Relaxed surfaces of La3Zn9Al2 (Immm)

Miller indices refer to the conventional cell with roughly a = 4.6 Å, b = 8.8 Å, c = 13.8 Å. A slab's termination, or an adsorbate's site, needn't be the most stable one. Unless it was free, the lattice is the bulk crystal's, which may come from another functional.

A (123) slab (6 Al, 9 La and 27 Zn atoms), relaxed in r2SCAN:
42
Lattice="8.4636 0 0 -2.1389 12.4272 0 0 0 22.552" pbc="T T F"
Zn 0.301 9.524 8.119
Zn 7.242 0.871 8.301
Zn 2.323 5.461 8.387
La -0.773 6.374 8.379
Al 4.807 1.572 8.506
Zn 0.829 11.954 8.544
La 3.635 10.564 8.616
La 1.691 2.341 8.82
Zn 6.905 3.355 8.758
Zn 4.541 4.279 8.906
Al 4.577 7.08 9.087
Zn 6.415 9.08 9.106
Zn 1.942 7.799 9.199
Zn -1.712 11.706 9.253
Zn 4 0.369 10.692
Zn 0.048 4.391 10.65
La 0.487 9.905 11.047
Zn 4.048 2.85 11.066
Al 6.036 5.031 11.095
Zn 3.438 8.728 11.181
La 6.976 1.581 11.276
Zn 5.906 7.795 11.276
Zn -0.089 6.861 11.371
Zn 1.439 0.312 11.486
La 2.861 5.684 11.505
Al 5.777 10.558 11.457
Zn 1.488 2.793 11.86
Zn 3.301 11.199 11.902
Zn 5.06 3.884 13.299
Zn 5.397 6.51 13.446
Zn 1.407 7.79 13.353
Al -1.228 8.51 13.465
Zn -1.193 11.31 13.646
La 3.796 0.821 13.732
Zn 4.907 12.234 13.794
La -0.286 5.026 13.936
Al 0.681 1.59 14.046
Zn 2.52 3.635 14.008
La 4.122 9.215 14.173
Zn 1.025 10.129 14.165
Zn 6.709 2.291 14.251
Zn 3.047 6.065 14.433

A (123) slab with H added as an adsorbate (6 Al, 1 H, 9 La and 27 Zn atoms), relaxed in r2SCAN with the first 23 atoms held:
43
Lattice="8.4636 0 0 -2.1389 12.4272 0 0 0 22.552" pbc="T T F"
Zn 0.301 9.524 6.869
Zn 7.242 0.871 7.051
Zn 2.323 5.461 7.137
La -0.773 6.374 7.129
Al 4.807 1.572 7.256
Zn 0.829 11.954 7.294
La 3.635 10.564 7.366
Zn 6.905 3.355 7.508
La 1.691 2.341 7.57
Zn 4.541 4.279 7.656
Al 4.577 7.08 7.837
Zn 1.942 7.799 7.949
Zn 6.415 9.08 7.856
Zn -1.712 11.706 8.003
Zn 4 0.369 9.442
Zn 0.048 4.391 9.4
Zn 4.048 2.85 9.816
Al 6.036 5.031 9.845
La 0.487 9.905 9.797
Zn 3.438 8.728 9.931
La 6.976 1.581 10.026
Zn 5.906 7.795 10.026
Zn -0.089 6.861 10.121
Zn 1.446 0.339 10.207
La 2.853 5.684 10.248
Al 5.771 10.537 10.234
Zn 1.485 2.79 10.612
Zn 3.276 11.183 10.65
Zn 5.047 3.879 12.047
Zn 1.342 7.787 12.087
Zn 5.331 6.555 12.21
Al -1.3 8.571 12.243
Zn -1.196 11.354 12.362
La 3.818 0.737 12.54
Zn 4.912 12.245 12.545
La -0.315 5.053 12.689
Al 0.695 1.6 12.803
Zn 2.51 3.624 12.759
Zn 0.945 10.109 12.865
Zn 6.714 2.299 13.003
La 3.976 9.282 12.98
Zn 2.99 6.089 13.184
H 2.082 10.827 13.874

A (123) slab with H added as an adsorbate (6 Al, 1 H, 9 La and 27 Zn atoms), relaxed in r2SCAN with the first 23 atoms held:
43
Lattice="8.4636 0 0 -2.1389 12.4272 0 0 0 22.552" pbc="T T F"
Zn 0.301 9.524 6.869
Zn 7.242 0.871 7.051
Zn 2.323 5.461 7.137
La -0.773 6.374 7.129
Al 4.807 1.572 7.256
Zn 0.829 11.954 7.294
La 3.635 10.564 7.366
Zn 6.905 3.355 7.508
La 1.691 2.341 7.57
Zn 4.541 4.279 7.656
Al 4.577 7.08 7.837
Zn 1.942 7.799 7.949
Zn 6.415 9.08 7.856
Zn -1.712 11.706 8.003
Zn 4 0.369 9.442
Zn 0.048 4.391 9.4
Zn 4.048 2.85 9.816
Al 6.036 5.031 9.845
La 0.487 9.905 9.797
Zn 3.438 8.728 9.931
La 6.976 1.581 10.026
Zn 5.906 7.795 10.026
Zn -0.089 6.861 10.121
Zn 1.478 0.333 10.225
La 2.849 5.687 10.244
Al 5.784 10.547 10.218
Zn 1.473 2.785 10.614
Zn 3.33 11.211 10.554
Zn 5.028 3.919 12.045
Zn 1.373 7.797 12.104
Zn 5.332 6.573 12.205
Al -1.304 8.552 12.218
Zn -1.249 11.362 12.359
La 3.874 0.709 12.573
Zn 4.827 12.323 12.635
La -0.307 5.111 12.706
Al 0.687 1.599 12.79
Zn 2.504 3.607 12.76
Zn 6.738 2.4 12.94
La 4.013 9.345 12.946
Zn 0.868 10.084 12.942
Zn 3.014 6.066 13.172
H 3.676 11.661 13.718

A (123) slab with H added as an adsorbate (6 Al, 1 H, 9 La and 27 Zn atoms), relaxed in r2SCAN with the first 23 atoms held:
43
Lattice="8.4636 0 0 -2.1389 12.4272 0 0 0 22.552" pbc="T T F"
Zn 0.301 9.524 6.869
Zn 7.242 0.871 7.051
Zn 2.323 5.461 7.137
La -0.773 6.374 7.129
Al 4.807 1.572 7.256
Zn 0.829 11.954 7.294
La 3.635 10.564 7.366
Zn 6.905 3.355 7.508
La 1.691 2.341 7.57
Zn 4.541 4.279 7.656
Al 4.577 7.08 7.837
Zn 1.942 7.799 7.949
Zn 6.415 9.08 7.856
Zn -1.712 11.706 8.003
Zn 4 0.369 9.442
Zn 0.048 4.391 9.4
Zn 4.048 2.85 9.816
Al 6.036 5.031 9.845
La 0.487 9.905 9.797
Zn 3.438 8.728 9.931
La 6.976 1.581 10.026
Zn 5.906 7.795 10.026
Zn -0.089 6.861 10.121
Zn 1.44 0.333 10.237
La 2.856 5.681 10.301
Al 5.765 10.527 10.252
Zn 1.481 2.803 10.649
Zn 3.277 11.167 10.72
Zn 5.07 3.868 12.048
Zn 1.382 7.784 12.042
Zn 5.365 6.485 12.111
Al -1.256 8.531 12.211
Zn -1.173 11.325 12.392
La 3.784 0.868 12.487
Zn 4.896 12.194 12.541
La -0.308 5.038 12.714
Al 0.67 1.577 12.818
Zn 2.528 3.729 12.812
Zn 1.054 10.15 12.864
Zn 6.718 2.273 13.004
La 4.079 9.067 13.093
Zn 3.042 6.189 13.32
H 3.448 7.221 14.551

A (123) slab (8 Al, 12 La and 36 Zn atoms), relaxed in r2SCAN+rVV10:
56
Lattice="8.4174 0 0 -2.1376 12.379 0 0 0 25.0945" pbc="T T F"
Zn 0.252 9.469 8.115
La -0.758 6.361 8.222
Zn 7.262 0.901 8.42
Zn 2.3 5.46 8.415
Al 4.868 1.659 8.468
La 3.637 10.544 8.554
Zn 0.8 11.897 8.557
Zn 4.514 4.321 8.785
La 1.736 2.347 8.855
Zn 6.898 3.343 8.858
Al 4.581 7.046 9.141
Zn 1.914 7.805 9.138
Zn 6.399 8.956 9.296
Zn -1.716 11.614 9.282
Zn 0.121 4.392 10.514
Zn 4.155 0.368 10.554
Zn 4.161 2.847 10.923
Al 6.027 4.996 10.868
Zn 3.448 8.697 11.047
Zn -0.013 6.956 11.066
La 0.504 9.939 11.051
Zn 1.582 0.412 11.328
La 7.089 1.47 11.49
Al 5.703 10.425 11.455
La 2.899 5.653 11.558
Zn 5.812 7.612 11.565
Zn 3.25 11.142 11.914
Zn 1.531 2.875 11.996
Zn 5.181 3.765 13.098
Zn 1.325 7.876 13.18
La 3.813 0.986 13.537
Zn -1.237 11.407 13.529
La -0.377 5.17 13.604
Al -1.129 8.594 13.639
Zn 5.13 6.228 13.766
La 4.071 9.08 14.043
Zn 1.127 10.322 14.047
Zn 4.588 12.062 14.028
Al 0.686 1.643 14.227
Zn 2.551 3.793 14.172
Zn 2.557 6.271 14.54
Zn 6.591 2.248 14.581
Zn 6.291 7.405 15.812
Zn 6.593 10.062 15.799
Zn 2.66 11.213 15.957
Al -0.007 11.972 15.953
Zn -0.186 3.296 16.237
La 4.976 4.293 16.239
Zn 2.199 2.319 16.31
Zn 3.775 7.121 16.538
La 0.938 8.474 16.54
Al 1.844 4.981 16.626
Zn 4.413 1.18 16.679
Zn -0.549 5.739 16.674
La 7.47 0.278 16.873
Zn 4.323 9.549 16.98

A (114) slab (16 Al, 24 La and 72 Zn atoms), relaxed in r2SCAN+rVV10:
112
Lattice="10.5574 0 0 -1.4854 19.6311 0 0 0 26.0342" pbc="T T F"
Zn 3.082 18.197 8.298
Zn 2.73 0.175 8.645
La -0.019 16.877 8.642
Zn 7.788 2.36 8.712
La 0.543 6.967 8.665
Zn 7.073 12.235 8.701
Al 5.621 1.024 8.793
Zn 2.108 9.728 8.85
Zn 7.284 16.683 8.805
Zn 7.877 6.84 8.865
Al 4.954 10.851 8.856
La 5.69 4.628 9.015
La 4.981 14.534 8.984
Zn 1.645 14.216 9.142
Zn 8.27 14.46 9.143
Zn 2.387 4.518 9.158
Zn 8.927 4.637 9.198
La 0.34 2.105 9.407
La -0.394 11.853 9.419
Al 5.953 8.303 9.518
Al 5.336 18.06 9.584
Zn 7.92 18.978 9.628
Zn 8.634 9.093 9.672
Zn 2.807 12.069 9.681
Zn 3.482 2.319 9.754
Zn 3.419 6.771 9.805
Zn 2.694 16.389 9.948
Zn 7.547 0.754 10.717
Zn 6.863 10.599 10.714
Zn 0.343 9.172 10.934
Zn -0.375 14.598 10.908
Zn -0.378 19.053 10.917
Zn 0.362 4.752 10.959
Zn 4.906 12.239 11.206
Zn 5.581 2.382 11.256
Al 8.401 3.239 11.31
Al 7.689 13.101 11.299
La 3.6 9.375 11.414
La 2.8 19.184 11.401
Zn 5.382 6.7 11.532
Zn 4.631 16.494 11.598
Zn 1.4 7.02 11.673
Zn 0.644 16.851 11.681
La 8.722 6.805 11.83
La 7.951 16.682 11.778
Zn 1.182 11.42 12.013
Zn 1.87 1.641 12.075
La 3.299 4.393 12.122
La 2.568 14.153 12.092
Al 9.695 0.624 12.242
Al 8.967 10.42 12.242
Zn 6.411 4.542 12.329
Zn 5.69 14.353 12.365
Zn 6.457 8.848 12.499
Zn 5.658 18.692 12.555
Zn -0.124 3.112 13.048
Zn -0.798 12.895 12.986
Zn 3.178 7.159 13.535
Zn 2.492 16.946 13.479
Zn 3.946 1.655 13.669
Zn 3.224 11.466 13.705
Al 0.669 5.587 13.792
Al -0.059 15.384 13.793
La 7.068 1.854 13.942
La 6.336 11.614 13.912
Zn 8.454 4.588 14.022
Zn 7.766 14.367 13.96
La 0.914 9.203 14.204
La 0.2 18.957 14.256
Zn 8.236 8.988 14.361
Zn 7.506 18.787 14.353
Zn 3.519 19.145 14.436
Zn 4.253 9.307 14.503
La 6.035 6.633 14.62
La 5.351 16.455 14.633
Al 1.947 2.907 14.735
Al 1.235 12.768 14.724
Zn 4.73 3.768 14.828
Zn 4.055 13.625 14.779
Zn 10.011 1.409 15.126
Zn 9.293 6.835 15.1
Zn 9.274 11.256 15.075
Zn 8.529 16.586 15.117
Zn 2.772 5.408 15.32
Zn 2.088 15.254 15.317
Zn 5.456 19.25 16.087
Zn 6.217 9.236 16.23
Zn 6.154 13.689 16.28
Zn 6.829 3.938 16.354
Zn 1.001 6.914 16.363
Zn 0.231 16.661 16.407
Al 3.682 7.704 16.516
Al 2.814 17.578 16.451
La 10.03 4.154 16.615
La 9.295 13.902 16.627
Zn 0.709 11.371 16.837
Zn 1.366 1.547 16.891
Zn 7.991 1.791 16.892
Zn 7.248 11.49 16.876
La 3.946 11.38 17.02
La 4.655 1.474 17.05
Al 4.681 5.157 17.179
Zn 7.528 6.279 17.184
Zn 1.759 9.167 17.169
Al 4.014 14.983 17.241
Zn 0.867 18.956 17.229
Zn 2.563 3.772 17.334
Zn 1.848 13.647 17.323
La 9.093 9.041 17.369
Zn 6.906 15.833 17.39
La 8.169 18.761 17.392
Zn 5.068 17.441 17.737

A (100) slab (10 Al, 15 La and 45 Zn atoms), relaxed in r2SCAN+rVV10:
70
Lattice="8.7518 0 0 0 13.657 0 0 0 24.6519" pbc="T T F"
Zn 2.655 1.928 7.663
Zn 6.097 1.928 7.663
La 0 3.899 7.723
La 0 9.758 7.723
Zn 2.655 11.729 7.663
Zn 6.097 11.729 7.663
Zn 3.096 4.664 7.816
Zn 5.656 4.664 7.816
Zn 3.096 8.993 7.816
Zn 5.656 8.993 7.816
La 0 0 7.867
Zn 4.376 0 7.92
Al 1.459 6.828 7.941
Al 7.292 6.828 7.941
Zn 1.255 2.112 10.01
Zn 7.497 2.112 10.01
La 4.376 6.828 10.019
Zn 1.255 11.545 10.01
Zn 7.497 11.545 10.01
Al 2.819 0 10.079
Al 5.933 0 10.079
La 4.376 2.917 10.065
Zn 1.794 4.923 10.075
Zn 6.958 4.923 10.075
Zn 1.794 8.734 10.075
Zn 6.958 8.734 10.075
La 4.376 10.74 10.065
Zn 0 6.828 10.166
La 0 0 12.326
Zn 4.376 0 12.326
Zn 2.518 1.906 12.326
Zn 6.234 1.906 12.326
La 0 3.872 12.326
Zn 3.126 4.766 12.326
Zn 5.625 4.766 12.326
Al 1.571 6.828 12.326
Al 7.181 6.828 12.326
Zn 3.126 8.891 12.326
Zn 5.625 8.891 12.326
La 0 9.785 12.326
Zn 2.518 11.751 12.326
Zn 6.234 11.751 12.326
Zn 0 6.828 14.486
Al 2.819 0 14.573
Al 5.933 0 14.573
Zn 1.255 2.112 14.642
Zn 7.497 2.112 14.642
La 4.376 2.917 14.587
Zn 1.794 4.923 14.577
Zn 6.958 4.923 14.577
La 4.376 6.828 14.633
Zn 1.794 8.734 14.577
Zn 6.958 8.734 14.577
La 4.376 10.74 14.587
Zn 1.255 11.545 14.642
Zn 7.497 11.545 14.642
Zn 4.376 0 16.731
Al 1.459 6.828 16.711
Al 7.292 6.828 16.711
La 0 0 16.785
Zn 3.096 4.664 16.836
Zn 5.656 4.664 16.836
Zn 3.096 8.993 16.836
Zn 5.656 8.993 16.836
La 0 3.899 16.929
La 0 9.758 16.929
Zn 2.655 1.928 16.989
Zn 6.097 1.928 16.989
Zn 2.655 11.729 16.989
Zn 6.097 11.729 16.989

A (011) slab (8 Al, 12 La and 36 Zn atoms), relaxed in r2SCAN+rVV10:
56
Lattice="8.4174 0 0 -2.4121 8.6831 0 0 0 30.3772" pbc="T T F"
Zn 5.18 3.778 8.261
Zn 2.7 3.093 8.526
Zn 1.651 7.483 8.605
Al 4.797 1.365 9.138
Al 3.644 5.675 9.106
Zn 2.388 0.675 9.331
La -0.494 2.25 9.281
La -1.64 6.508 9.252
Zn 1.245 5.022 9.387
Zn 4.26 8.185 10.258
Zn 5.718 3.941 10.657
Zn 0.83 0.23 11.277
Zn -0.247 4.608 11.375
Zn 5.654 1.554 11.579
La 2.697 3.075 11.557
Zn 4.409 5.921 11.569
La 1.412 7.428 11.633
Zn -0.185 2.299 12.499
Zn -1.424 6.602 12.476
La 4.668 8.308 13.59
Zn 4.317 1.203 13.673
La 5.877 3.97 13.704
Zn 3.115 5.54 13.669
Al 0.601 4.81 13.846
Al 1.784 0.527 13.853
Zn 2.937 3.131 14.668
Zn 1.776 7.536 14.694
Zn 0.362 2.439 15.218
Zn -0.795 6.794 15.16
Zn 6.209 1.697 15.684
Zn 5.048 6.102 15.709
Al 0.195 0.023 16.524
Al -1.034 4.423 16.531
Zn 4.87 3.693 16.709
La 2.108 5.263 16.673
Zn 3.668 8.03 16.704
La 3.317 0.925 16.787
Zn 0.992 2.631 17.901
Zn -0.247 6.934 17.878
La 6.573 1.805 18.744
Zn 3.575 3.312 18.808
La 5.288 6.158 18.82
Zn 2.331 7.679 18.798
Zn -0.186 4.625 19.002
Zn 1.15 0.32 19.101
Zn 2.267 5.292 19.72
Zn 3.725 1.048 20.119
Zn 6.739 4.211 20.99
Zn 5.597 8.558 21.046
La 1.208 2.725 21.125
La 0.061 6.983 21.097
Al 3.188 7.868 21.239
Al 4.341 3.558 21.271
Zn 6.334 1.75 21.772
Zn 5.285 6.14 21.851
Zn 2.805 5.455 22.116

A (125) slab (12 Al, 18 La and 54 Zn atoms), relaxed in r2SCAN+rVV10:
84
Lattice="10.5574 0 0 2.142 12.3782 0 0 0 28.1871" pbc="T T F"
La 3.545 10.625 8.081
Zn 10.943 10.539 8.237
Zn 9.431 0.582 8.651
Al 8.98 12.01 8.747
La 8.662 8.463 8.837
Zn 11.924 8.374 8.936
Zn 10.712 6.053 9.021
Zn 5.315 8.28 8.998
Zn 7.453 2.152 9.188
Zn 6.395 10.588 9.251
Zn 5.744 3.976 9.399
Al 8.547 4.73 9.351
Zn 1.077 0.896 9.841
La 3.255 5.943 9.757
La 4.284 1.193 9.931
Zn 6.445 6.287 9.969
Zn 1.676 3.289 10.35
Al 9.662 2.359 10.691
Zn 3.276 8.898 10.672
Zn 4.362 11.3 10.949
Zn 8.224 10.942 11
La 11.635 11.063 11.167
Zn 10.437 4.88 11.319
Al 11.286 7.513 11.319
Zn 7.109 0.845 11.369
Zn 8.492 6.639 11.452
Zn 3.951 3.689 11.814
La 6.155 8.752 11.945
Zn 9.281 8.996 12.081
La 7.152 3.894 12.166
Zn 4.706 6.07 12.486
Al 2.039 5.154 12.836
Zn 6.14 11.773 12.757
Zn 8.976 1.33 13.032
La 1.707 1.622 13.009
Zn 4.997 1.726 13.01
Zn 2.768 7.79 13.063
Al 3.673 10.377 13.36
Zn 9.971 3.671 13.51
Zn 11.288 9.365 13.682
Zn 6.833 6.431 13.939
La 9.034 11.55 13.999
La 9.998 6.666 14.188
Zn 12.199 11.786 14.248
Zn 7.744 8.852 14.505
Zn 6.919 2.168 14.677
Al 4.802 7.839 14.827
Zn 5.707 10.426 15.124
Zn 1.337 4.112 15.177
La 4.626 4.217 15.178
Zn 7.915 4.509 15.155
Al 4.294 0.685 15.351
Zn 2.335 6.444 15.43
Zn 3.769 12.146 15.701
La 9.738 1.944 16.021
Zn 9.752 9.221 16.106
La 2.32 9.465 16.243
Zn 2.382 2.149 16.373
Zn 10.541 11.578 16.735
Zn 9.781 4.993 16.818
Zn 6.453 0.959 16.868
Al 7.746 10.704 16.868
La 7.398 7.153 17.02
Zn 4.113 6.917 17.238
Zn 10.809 7.275 17.187
Al 7.229 3.479 17.496
Zn 5.199 9.319 17.515
Zn 4.657 2.549 17.837
Zn 12.588 11.93 18.218
La 2.049 4.645 18.256
Zn 5.256 4.943 18.346
La 5.22 12.273 18.43
Al 8.344 1.109 18.836
Zn 0.589 1.862 18.788
Zn 2.08 7.629 18.936
Zn 9.438 3.687 18.999
Zn 3.16 9.936 19.189
Zn 8.321 12.164 19.166
Zn 7.109 9.843 19.251
La 10.371 9.754 19.35
Al 10.052 6.207 19.44
Zn 7.46 5.257 19.536
Zn 8.089 7.678 19.95
La 4.93 7.592 20.106

A (132) slab (10 Al, 15 La and 45 Zn atoms), relaxed in r2SCAN+rVV10 with the first 23 atoms held:
70
Lattice="8.4174 0 0 0.2495 13.8785 0 0 0 26.8455" pbc="T T F"
La 4.029 1.806 11.449
Al 3.934 10.114 11.351
Zn 1.647 3.778 11.46
Zn 0.522 6.104 11.563
Zn 6.437 10.593 11.897
Zn 5.047 12.763 12.11
La 6.005 7.358 12.43
Zn 6.963 1.953 12.75
Zn 5.573 4.123 12.963
Zn 3.071 8.612 13.298
Zn 1.946 10.938 13.401
La 7.982 12.91 13.411
Al 8.076 4.602 13.509
Zn 1.069 2.258 13.583
Al 2.728 13.794 13.657
La 2.823 5.485 13.755
Zn 0.441 7.457 13.765
Zn 7.734 9.783 13.868
Zn 4.982 0.394 14.202
Zn 3.592 2.564 14.415
La 4.799 11.037 14.735
Zn 5.757 5.632 15.055
Zn 4.367 7.802 15.268
La 0.433 13.786 8.138
Zn 1.192 8.524 8.32
Zn 8.109 10.6 8.47
Zn 5.376 1.166 8.662
Zn 4.236 3.41 8.793
La 2.079 5.584 8.816
Al 2.314 11.103 9.005
Al 5.154 6.556 9.116
Zn 3.663 8.725 9.055
La 5.454 11.951 9.084
Zn 1.704 2.467 9.158
Zn 2.94 0.013 9.272
Zn 7.69 6.931 9.459
Zn 6.214 9.012 9.673
La 7.151 3.752 9.973
Zn 8.295 12.09 10.539
Zn 6.759 0.446 10.644
Zn 4.233 4.926 10.998
Zn 3.118 7.248 11.137
Al 0.837 1.02 11.182
La 0.773 9.225 11.199
Zn 2.404 12.444 11.34
La 6.582 2.738 15.643
Zn 0.606 0.725 15.741
Zn 1.858 12.263 15.658
Zn 8.339 5.97 15.76
Al 6.878 8.281 15.81
La 1.624 9.1 15.941
Al 1.345 3.518 16.025
Zn 7.711 11.12 16.034
Zn 6.622 13.453 16.127
Zn 3.898 4.051 16.566
Zn 2.267 5.935 16.98
La 3.451 0.737 17.172
Zn 4.677 9.357 17.466
Zn 3.167 11.405 17.683
Zn 7.998 4.583 17.927
Zn 0.277 1.994 17.993
La 5.45 6.385 18.027
Al 8.515 7.263 18.126
Zn 7.161 9.635 18.125
Al 5.691 11.866 18.053
Zn 6.299 0.841 18.369
Zn 5.683 3.237 18.398
La 0.37 12.756 18.366
Zn 2.828 7.899 18.472
Zn 1.199 9.84 18.802

A (103) slab (16 Al, 24 La and 72 Zn atoms), relaxed in r2SCAN+rVV10:
112
Lattice="10.5574 0 0 -3.3025 15.9292 0 0 0 28.4498" pbc="T T F"
Al 5.72 0.618 8.1
Al 6.902 3.207 8.1
Zn 9.295 2.496 8.382
Zn 4.537 15.208 8.388
Zn 1.085 7.521 8.523
Zn 2.354 10.145 8.493
La 4.096 7.705 8.78
La -2.976 15.803 8.886
Zn 0.199 15.76 9.234
Zn 6.09 5.398 9.275
La 9.392 5.379 9.275
La 2.416 13.24 9.327
Zn 7.044 7.739 9.432
Zn -0.954 13.543 9.421
Zn 0.963 3.01 9.544
Zn 4.608 10.897 9.528
Zn 5.656 13.199 9.518
Zn 1.995 5.319 9.586
La 7.89 10.815 9.725
La 4.223 2.894 9.757
Zn 0.395 9.496 9.799
Zn 7.548 1.347 9.891
Zn 5.514 0.157 10.834
Zn 7.144 3.666 10.842
Zn -1.42 8.129 10.785
Zn 0.123 11.724 10.82
Zn 1.892 1.168 11.164
Al 9.696 2.07 11.154
Zn 4.006 5.803 11.197
Al 1.597 7.343 11.173
Zn 5.492 9.115 11.197
Al 2.801 9.961 11.178
Zn 7.565 13.729 11.202
Al 5.122 15.174 11.152
La 6.876 6.476 12.235
La -0.077 14.483 12.211
Zn -0.507 6.421 12.423
Zn 8.991 4.173 12.473
Zn 2.032 12.118 12.469
Zn 3.054 14.377 12.499
La 1.753 4.001 12.616
La 5.349 11.956 12.594
Zn 10.511 0.022 12.667
Zn 3.996 1.612 12.682
Zn 5.048 3.89 12.692
Zn 7.609 9.581 12.655
Zn -1.937 11.867 12.657
Zn 3.628 7.982 12.755
La 0.177 9.552 13.099
La 7.1 1.55 13.156
Zn 10.006 2.312 13.949
Zn 1.544 6.872 13.953
Zn 3.096 10.263 13.983
Zn 5.167 14.797 13.952
Al 2.02 0.863 14.221
Al 4.313 5.87 14.229
Al 5.679 8.829 14.246
Al -2.648 13.833 14.204
Zn 6.884 4.42 14.5
Zn 8.421 7.865 14.497
Zn -0.065 12.399 14.467
Zn 1.487 15.79 14.497
La -0.766 5.182 15.294
La 2.853 13.109 15.351
Zn -0.598 14.679 15.695
La 4.581 2.731 15.834
Zn 1.285 2.842 15.758
Zn 2.337 5.12 15.768
Zn 6.38 6.711 15.783
Zn 4.968 10.795 15.793
Zn 5.979 13.08 15.795
La 8.239 10.706 15.856
Zn 6.841 0.311 16.027
Zn 7.9 2.559 15.977
Zn -0.024 8.284 15.951
Zn 0.999 10.543 15.98
La 10.015 0.256 16.214
La 3.108 8.178 16.238
Zn 6.023 8.933 17.248
Zn 2.327 0.929 17.253
Al 7.195 4.662 17.295
Zn 4.441 5.565 17.286
Al 8.466 7.487 17.298
Al 0.23 12.7 17.271
Zn -2.461 13.547 17.253
Al 1.433 15.319 17.277
Zn 9.747 3.067 17.607
Zn 0.819 6.575 17.616
Zn 2.908 10.938 17.63
Zn 4.45 14.533 17.665
Zn 9.343 5.385 18.559
La 2.11 3.839 18.693
La 5.699 11.847 18.725
Zn 2.635 13.166 18.651
Zn 4.338 1.413 18.864
Zn 5.37 3.723 18.906
Zn 7.932 9.462 18.931
Zn -1.577 11.765 18.922
Zn 3.985 9.118 19.029
Zn 6.544 14.922 19.018
La 0.615 9.422 19.122
Zn 0.243 1.334 19.175
La 7.499 1.354 19.175
Zn 2.832 6.902 19.216
La 6.007 6.858 19.564
La -1.066 14.957 19.67
Zn 1.945 15.141 19.927
Zn 0.677 12.516 19.957
Zn 7.595 4.236 20.067
Zn -1.506 7.453 20.062
Al 0.613 6.115 20.35
Al -0.568 3.525 20.35

A (001) slab (4 Al, 6 La and 18 Zn atoms), relaxed in r2SCAN+rVV10:
28
Lattice="4.506 0 0 0 8.7518 0 0 0 28.2789" pbc="T T F"
La 0 0 7.889
Zn 0 3.105 8.721
Zn 0 5.647 8.721
Zn 2.253 1.73 8.921
Zn 2.253 7.022 8.921
La 2.253 4.376 10.579
Al 0 1.516 10.767
Al 0 7.236 10.767
Zn 2.253 0 10.885
Zn 2.253 1.925 12.651
Zn 2.253 6.826 12.651
Zn 0 3.138 12.776
Zn 0 5.613 12.776
La 0 0 13.677
La 2.253 4.376 14.602
Zn 2.253 1.237 15.502
Zn 2.253 7.514 15.502
Zn 0 2.451 15.628
Zn 0 6.301 15.628
Zn 0 4.376 17.394
Al 2.253 2.86 17.511
Al 2.253 5.892 17.511
La 0 0 17.7
Zn 0 2.646 19.358
Zn 0 6.106 19.358
Zn 2.253 1.271 19.558
Zn 2.253 7.481 19.558
La 2.253 4.376 20.39

A (130) slab (10 Al, 15 La and 45 Zn atoms), relaxed in r2SCAN+rVV10 with the first 26 atoms held:
70
Lattice="10.5574 0 0 1.7242 10.4157 0 0 0 27.0837" pbc="T T F"
Al 9.125 7.739 11.76
Zn 11.211 9.507 11.839
Al 1.015 0.86 11.917
Zn 8.787 4.946 12.718
Zn 6.314 7.861 12.718
Zn 6.929 3.156 12.886
Zn 4.245 6.32 12.886
La 6.165 0.084 13.063
La 3.627 3.076 13.063
La 1.09 6.068 13.063
Zn 10.884 2.997 13.241
Zn 4.734 10.248 13.241
Zn 9.025 1.207 13.409
Zn 2.665 8.707 13.409
Al 6.24 5.292 14.209
Zn 8.326 7.061 14.288
Al 10.412 8.83 14.366
Zn 5.902 2.499 15.167
Zn 3.43 5.415 15.167
Zn 4.044 0.709 15.334
Zn 1.36 3.874 15.334
La 0.743 0.63 15.512
La 8.763 3.622 15.512
La 5.004 8.053 15.512
Zn 7.999 0.551 15.69
Zn 1.85 7.802 15.69
Zn 8.114 0.827 7.959
Zn 10.493 1.931 8.015
Zn 2.141 7.87 7.959
Zn 3.619 10.037 8.015
La 9.254 7.848 8.117
La 4.982 0.608 8.155
Zn 8.879 4.455 8.245
La 1.414 4.816 8.155
Zn 5.845 8.032 8.245
Zn 6.791 3.112 8.493
Zn 4.179 6.191 8.493
Al 11.809 10.015 9.31
Zn 2.065 1.751 9.385
Al 4.086 3.465 9.379
Zn 11.584 7.37 10.196
Zn 9.163 10.224 10.196
Zn 9.811 5.574 10.386
Zn 7.102 8.769 10.386
La 6.49 5.504 10.521
La 9.077 2.498 10.674
La 3.947 8.547 10.674
Zn 5.91 2.212 10.786
Zn 3.148 5.47 10.786
Zn 3.85 0.676 10.968
Zn 1.295 3.688 10.968
Zn 10.301 6.397 15.915
Zn 7.993 9.118 15.915
Al 3.447 2.923 16.518
Zn 5.463 4.633 16.551
Al 7.526 6.383 16.864
Zn 3.055 0.029 17.777
Zn 0.527 3.009 17.777
Zn 8.995 1.586 17.933
Zn 3.034 8.615 17.933
La 5.882 1.17 17.983
La 2.115 5.612 17.983
La 10.377 8.8 18.015
Zn 9.585 5.184 18.111
Zn 6.68 8.61 18.111
Zn 7.307 3.864 18.304
Zn 5.006 6.578 18.304
Al 0.68 0.576 18.841
Zn 2.713 2.301 18.92
Al 4.715 3.999 18.98
